Relaxed structures from a DFT study of interstitial Cl in amorphous In-Ga-Zn oxide (In:Ga:Zn = 5:1:3)

They can include metastable forms and reference structures, such as a clean host or a free molecule. Learned potentials proposed many of the starting structures, and made any amorphous part.

A periodic cell (ClGa8In40O96Zn24, charge -1), relaxed in r2SCAN:
169
Lattice="12.9704 0 0 0 12.9704 0 0 0 12.9704" pbc="T T T"
O 0.156 9.267 0.023
O 0.252 4.567 0.099
O 7.307 11.299 0.12
O 10.315 2.866 0.152
In 11.131 4.943 0.36
Zn 12.251 11.082 0.484
O 10.505 10.262 0.635
In 7.403 3.852 0.67
Zn 3.862 4.542 0.71
O 2.775 6.171 0.884
O 7.45 1.537 0.977
O 10.465 0.251 1.099
O 2.274 0.515 1.135
In 1.044 2.804 1.067
In 4.088 7.848 1.117
Zn 4.286 0.748 1.179
O 5.892 8.969 1.188
In 2.799 11.2 1.289
Zn 7.459 7.812 1.546
Zn 9.38 1.89 1.632
O 2.618 9.185 1.618
O 4.775 11.826 1.621
O 0.594 11.282 1.883
O 7.199 6.007 2.01
In 6.566 10.721 2.055
In 0.594 9.015 2.224
Ga 10.127 9.761 2.296
O 10.668 5.321 2.361
O 12.86 1.738 2.606
O 8.108 3.332 2.57
O 4.256 4.494 2.71
O 8.375 9.242 2.674
O 0.611 7.003 2.808
In 11.367 0.195 2.908
O 4.913 1.414 2.932
Zn 6.947 1.555 2.912
O 1.691 3.815 2.857
In 2.371 5.854 3.023
In 1.35 0.15 3.058
O 4.36 7.147 3.139
O 11.486 8.783 3.073
O 7.018 12.482 3.1
In 8.755 5.21 3.186
Zn 5.696 5.649 3.275
O 10.322 11.26 3.416
O 2.905 11.809 3.504
O 9.759 1.33 3.589
In 3.531 2.821 3.699
In 11.74 6.496 3.778
In 4.884 12.378 3.868
O 5.593 10.274 4.061
O 0.819 9.678 4.342
In 8.676 12.43 4.29
O 12.723 12.433 4.32
O 2.058 1.546 4.448
In 0.397 2.943 4.461
O 9.463 6.747 4.478
O 6.92 4.999 4.656
In 4.827 8.404 4.726
O 12.225 4.642 4.759
In 8.609 8.802 4.764
In 11.875 10.413 4.752
Zn 2.234 10.941 5.05
O 7.431 1.333 5.077
O 2.177 6.243 5.107
O 6.899 7.89 5.406
O 8.06 10.767 5.474
O 4.5 3.078 5.553
In 1.419 8.115 5.574
In 9.84 1.917 5.668
In 6.59 3.182 5.686
O 3.232 9.439 5.694
O 12.483 7.172 5.752
O 10.375 9.358 5.837
O 10.096 12.757 5.789
O 11.99 1.99 6.004
Zn 6.178 10.723 5.986
O 5.151 12.484 5.989
In 8.286 5.875 6.132
O 1.578 3.647 6.206
O 8.686 3.681 6.153
In 12.864 0.129 6.35
O 4.462 7.344 6.537
O 1.835 12.176 6.511
In 0.146 5.191 6.584
Zn 6.749 0.441 6.787
Zn 3.113 6.003 6.77
O 12.271 11.103 6.77
Ga 3.193 3.076 6.867
Zn 11 7.766 6.854
In 9.623 11.138 7.007
Zn 6.241 7.889 7.331
O 9.845 6.317 7.366
Zn 3.651 12.633 7.381
O 1.5 8.786 7.588
O 5.704 9.826 7.648
O 6.623 2.253 7.711
O 6.903 6.074 7.711
O 3.016 1.567 7.882
O 9.702 1.675 7.858
O 3.708 4.542 7.947
In 3.679 9.075 7.943
O 7.834 12.213 7.906
Cl 8.517 8.98 8.042
In 0.995 10.797 7.992
Zn 8.362 3.102 8.054
O 11.949 4.279 8.086
O 1.413 6.097 8.077
In 11.63 2.305 8.44
O 0.146 0.803 8.49
Zn 5.161 5.634 8.594
O 2.982 11.018 8.665
O 11.645 7.614 8.777
O 10.474 11.757 8.762
O 4.977 12.73 8.942
O 4.575 7.495 9.094
Ga 1.693 1.606 9.153
In 10.774 5.61 9.163
Zn 5.803 1.451 9.344
O 8.988 4.307 9.341
In 0.722 7.747 9.312
In 6.535 11.17 9.267
Zn 2.241 4.807 9.351
Zn 7.818 5.917 9.427
In 9.163 0.263 9.473
Zn 10.045 8.482 9.599
O 1.198 3.244 9.804
O 0.29 10.171 9.855
O 6.149 5.443 10.239
O 7.242 0.337 10.347
O 4.748 2.786 10.342
O 9.25 6.857 10.336
O 10.605 1.789 10.353
O 2.409 8.559 10.366
In 11.587 11.244 10.377
In 3.673 11.909 10.494
O 7.764 10.004 10.586
O 2.496 0.811 10.682
Ga 3.734 7.31 10.711
O 5.154 10.56 10.771
O 2.824 5.712 10.948
O 11.289 4.595 11.036
Ga 5.957 3.93 11.149
O 10.783 9.372 11.115
In 9.46 3.458 11.205
O 0.144 7.06 11.248
Zn 12.945 3.56 11.272
O 9.876 12.31 11.348
Zn 1.465 9.78 11.513
Ga 3.668 2.017 11.61
O 7.47 2.927 11.591
O 12.564 12.24 11.942
In 6.267 9.314 11.978
O 4.781 7.801 12.114
Ga 11.928 8.186 12.1
In 9.062 10.511 12.142
O 2.417 11.359 12.139
Ga 9.107 6.883 12.176
Zn 1.316 0.171 12.279
O 4.806 0.69 12.286
In 11.188 0.946 12.273
Zn 1.437 6.01 12.342
In 6.922 0.335 12.382
O 0.159 1.867 12.351
O 8.874 5.126 12.692
O 8.122 8.307 12.737
O 5.554 4.294 12.908
O 2.919 2.986 12.964
O 10.785 7.06 12.964

A periodic cell (ClGa8In40O96Zn24, charge -1), relaxed in HSE06:
169
Lattice="12.9704 0 0 0 12.9704 0 0 0 12.9704" pbc="T T T"
O 2.925 2.974 0.013
O 0.135 9.269 0.034
O 10.322 2.872 0.139
O 0.239 4.568 0.106
O 7.308 11.296 0.131
In 11.123 4.946 0.361
Zn 12.236 11.086 0.485
In 7.417 3.836 0.649
O 10.478 10.277 0.639
Zn 3.879 4.529 0.735
O 2.79 6.172 0.896
O 7.464 1.525 0.968
O 10.512 0.273 1.109
O 2.264 0.496 1.138
In 1.042 2.817 1.069
In 4.078 7.862 1.119
Zn 4.268 0.739 1.196
O 5.887 8.977 1.18
In 2.782 11.202 1.286
Zn 7.464 7.837 1.546
Zn 9.389 1.89 1.623
O 2.606 9.192 1.613
O 4.753 11.817 1.631
O 0.591 11.277 1.884
O 7.209 6.04 2.038
In 6.539 10.723 2.054
In 0.587 9.026 2.233
Ga 10.131 9.775 2.304
O 10.676 5.341 2.363
O 8.127 3.351 2.536
O 12.873 1.747 2.61
O 4.261 4.496 2.736
O 8.388 9.249 2.691
O 1.703 3.822 2.849
O 0.617 7.015 2.811
In 11.371 0.219 2.929
O 4.906 1.407 2.946
Zn 6.946 1.536 2.9
In 2.373 5.859 3.019
In 1.349 0.156 3.053
O 4.366 7.158 3.129
O 11.488 8.796 3.071
O 7.015 12.463 3.1
In 8.759 5.225 3.163
Zn 5.71 5.655 3.288
O 10.333 11.276 3.419
O 2.895 11.822 3.51
O 9.75 1.32 3.597
In 3.543 2.825 3.71
In 11.764 6.483 3.774
In 4.873 12.374 3.869
O 5.563 10.283 4.053
In 8.67 12.415 4.279
O 12.728 12.445 4.319
O 2.06 1.559 4.429
O 0.793 9.675 4.359
In 0.414 2.948 4.452
O 9.448 6.729 4.498
O 6.942 4.976 4.672
In 4.805 8.409 4.713
O 12.249 4.637 4.756
In 8.61 8.792 4.768
In 11.864 10.434 4.762
Zn 2.223 10.935 5.042
O 7.407 1.331 5.057
O 2.197 6.28 5.085
O 6.868 7.939 5.365
O 8.06 10.761 5.471
O 4.51 3.079 5.558
In 1.397 8.113 5.575
In 9.858 1.891 5.672
In 6.597 3.165 5.686
O 12.48 7.146 5.749
O 3.215 9.426 5.683
O 10.371 9.365 5.84
O 10.053 12.746 5.79
O 11.999 1.966 5.971
Zn 6.174 10.71 5.971
O 5.152 12.475 5.982
In 8.324 5.816 6.136
O 8.703 3.64 6.154
O 1.597 3.667 6.187
In 12.907 0.137 6.349
O 4.462 7.354 6.535
O 1.846 12.169 6.521
In 0.137 5.169 6.592
Zn 6.747 0.435 6.779
Zn 3.103 6.009 6.757
Zn 10.998 7.756 6.848
O 12.293 11.128 6.763
Ga 3.203 3.089 6.869
In 9.589 11.142 7.012
Zn 6.264 7.893 7.279
O 9.852 6.303 7.375
Zn 3.66 12.638 7.383
O 1.498 8.774 7.586
O 5.706 9.823 7.646
O 6.628 2.241 7.707
O 6.923 6.082 7.683
O 3.01 1.582 7.879
O 9.718 1.645 7.866
O 3.715 4.558 7.94
In 3.687 9.065 7.903
O 7.816 12.204 7.925
Cl 8.53 8.98 8.05
In 1.002 10.777 7.984
Zn 8.376 3.068 8.053
O 11.94 4.251 8.081
O 1.395 6.088 8.069
O 0.157 0.838 8.479
In 11.619 2.289 8.457
Zn 5.167 5.678 8.58
O 2.987 10.99 8.655
O 11.657 7.587 8.775
O 10.453 11.734 8.767
O 4.97 12.727 8.958
O 4.533 7.507 9.093
Ga 1.704 1.622 9.162
In 10.78 5.59 9.16
O 9 4.287 9.333
In 0.725 7.73 9.312
In 6.516 11.161 9.267
Zn 5.811 1.447 9.358
Zn 2.255 4.814 9.35
Zn 7.828 5.898 9.405
In 9.16 0.241 9.487
Zn 10.065 8.452 9.602
O 1.215 3.252 9.822
O 0.278 10.202 9.84
O 6.155 5.442 10.218
O 9.255 6.836 10.335
O 7.259 0.36 10.372
O 10.6 1.778 10.363
O 4.761 2.784 10.368
O 2.37 8.561 10.38
In 11.572 11.237 10.378
In 3.651 11.885 10.476
O 7.744 10.012 10.595
O 2.51 0.811 10.683
Ga 3.709 7.335 10.713
O 5.164 10.598 10.799
O 2.813 5.734 10.948
O 11.288 4.589 11.024
O 10.781 9.368 11.115
In 9.469 3.461 11.204
Ga 5.955 3.951 11.155
Zn 12.947 3.558 11.282
O 0.141 7.069 11.251
O 9.879 12.295 11.35
Zn 1.433 9.793 11.513
Ga 3.679 2.01 11.625
O 7.482 2.97 11.59
O 12.553 12.24 11.934
In 6.258 9.317 11.979
O 4.751 7.839 12.114
Ga 11.924 8.183 12.103
In 9.051 10.506 12.137
O 2.415 11.359 12.132
Ga 9.104 6.878 12.17
Zn 1.312 0.169 12.274
O 4.823 0.711 12.319
In 11.196 0.946 12.272
In 6.91 0.309 12.395
O 0.16 1.868 12.366
Zn 1.436 6.014 12.352
O 8.886 5.129 12.708
O 8.11 8.295 12.723
O 5.572 4.318 12.915
O 10.781 7.052 12.951

A periodic cell (Ga8In40O96Zn24), relaxed in r2SCAN:
168
Lattice="12.9704 0 0 0 12.9704 0 0 0 12.9704" pbc="T T T"
O 0.126 9.188 0.006
O 2.92 2.962 0.075
O 10.79 7.046 0.067
O 10.255 2.834 0.183
O 0.287 4.573 0.184
O 7.38 11.198 0.205
In 11.137 4.902 0.448
In 7.358 3.769 0.525
Zn 12.305 11.063 0.486
Zn 3.823 4.609 0.63
O 10.564 10.236 0.638
O 7.413 1.482 0.764
O 2.745 6.238 0.897
O 10.473 0.235 1.137
O 2.241 0.494 1.227
Zn 4.216 0.792 1.202
In 1.049 2.802 1.179
In 4.096 7.883 1.19
O 5.903 8.994 1.269
In 2.808 11.226 1.367
Zn 9.344 1.828 1.628
Zn 7.472 7.848 1.596
O 2.605 9.209 1.626
O 4.814 11.872 1.662
O 0.577 11.255 1.942
O 7.241 6.054 2.064
In 0.593 8.985 2.229
In 6.586 10.733 2.167
Ga 10.174 9.825 2.315
O 8.008 3.26 2.473
O 10.664 5.282 2.451
O 4.216 4.508 2.643
Zn 6.881 1.515 2.652
O 12.885 1.749 2.72
O 8.417 9.283 2.683
O 0.57 6.983 2.839
In 11.393 0.234 2.948
O 4.915 1.448 2.94
O 1.67 3.838 2.956
In 2.348 5.869 3.029
O 11.509 8.818 3.098
In 1.372 0.16 3.191
In 8.736 5.117 3.176
Zn 5.669 5.629 3.173
O 4.394 7.171 3.209
O 7.053 12.559 3.179
O 10.344 11.318 3.432
O 2.935 11.809 3.585
O 9.777 1.353 3.653
In 3.55 2.875 3.731
In 11.747 6.472 3.874
In 4.901 12.426 3.914
O 5.619 10.277 4.127
O 0.919 9.677 4.363
In 8.735 12.481 4.4
O 12.732 12.467 4.421
O 2.123 1.585 4.515
In 0.433 2.947 4.612
O 6.818 4.914 4.592
O 9.43 6.669 4.604
In 8.692 8.839 4.73
In 11.966 10.444 4.712
O 12.239 4.654 4.883
In 4.93 8.326 4.864
O 2.204 6.311 5.107
Zn 2.307 10.935 5.16
O 7.662 1.306 5.361
O 7.007 7.948 5.498
O 8.093 10.782 5.505
O 4.534 3.061 5.586
In 1.413 8.132 5.635
In 6.611 3.11 5.737
O 10.438 9.411 5.704
In 9.821 1.932 5.76
O 12.434 7.225 5.837
O 3.363 9.423 5.779
O 10.233 12.706 5.925
In 7.984 5.966 5.997
Zn 6.205 10.813 5.993
O 5.205 12.562 6.035
O 11.969 2.018 6.116
O 8.627 3.876 6.239
O 1.611 3.727 6.303
In 12.575 0.016 6.517
O 1.867 12.169 6.622
In 0.118 5.255 6.71
O 4.567 7.213 6.688
Zn 3.063 5.968 6.776
O 12.382 10.897 6.817
Ga 3.252 3.145 6.938
Zn 6.806 0.467 6.951
Zn 11.12 8.195 6.999
In 9.606 11.018 7.112
Zn 3.667 12.719 7.409
Zn 7.188 8.475 7.534
O 1.62 8.759 7.644
O 5.91 9.924 7.726
O 6.67 2.325 7.82
O 7.317 6.537 7.839
O 3.026 1.621 7.925
O 9.693 1.8 7.912
In 3.867 9.059 7.896
O 9.045 9.056 7.873
O 3.834 4.614 7.971
O 7.92 12.209 7.987
Zn 8.389 3.257 8.137
In 1.136 10.77 8.059
O 11.832 4.451 8.186
O 1.459 6.086 8.157
Zn 5.292 6.15 8.309
O 0.095 0.872 8.527
In 11.635 2.437 8.473
O 11.651 7.515 8.652
O 10.636 11.909 8.701
O 3.116 10.905 8.808
O 4.986 12.793 8.965
Ga 1.67 1.634 9.155
O 4.61 7.731 9.295
In 0.727 7.768 9.318
In 6.575 11.298 9.349
Zn 5.822 1.526 9.427
O 9.195 4.462 9.357
Zn 2.401 4.788 9.386
In 9.226 0.305 9.481
In 11.072 5.78 9.636
Zn 7.881 5.877 9.594
Zn 9.341 8.765 9.713
O 1.209 3.283 9.834
O 0.326 10.115 9.877
O 6.085 5.491 9.992
In 11.597 11.196 10.343
O 7.274 0.352 10.375
O 10.61 1.798 10.391
O 4.664 2.822 10.361
O 9.303 6.93 10.423
O 7.822 9.889 10.511
In 3.701 11.961 10.566
O 2.445 0.82 10.697
O 2.239 8.354 10.687
Ga 3.725 7.284 10.816
Ga 5.837 4.077 11.036
O 2.883 5.641 11.054
O 12.844 6.9 11.106
O 10.712 9.353 11.051
O 5.427 10.988 11.123
In 9.458 3.444 11.211
O 11.34 4.48 11.232
O 9.881 12.264 11.326
O 7.409 3.11 11.398
Zn 0.081 3.507 11.384
Ga 3.605 2.042 11.622
Zn 1.464 9.815 11.595
O 12.562 12.213 11.929
Ga 11.85 8.18 12.057
In 6.28 9.329 12.052
O 4.798 7.853 12.181
In 9.109 10.498 12.183
O 2.433 11.376 12.195
Zn 1.302 0.163 12.323
O 4.706 0.684 12.296
In 11.175 0.915 12.293
Zn 1.383 6.034 12.31
Ga 9.111 6.881 12.276
In 6.739 0.076 12.357
O 0.155 1.841 12.467
O 8.879 5.118 12.739
O 5.54 4.449 12.823
O 8.124 8.33 12.767
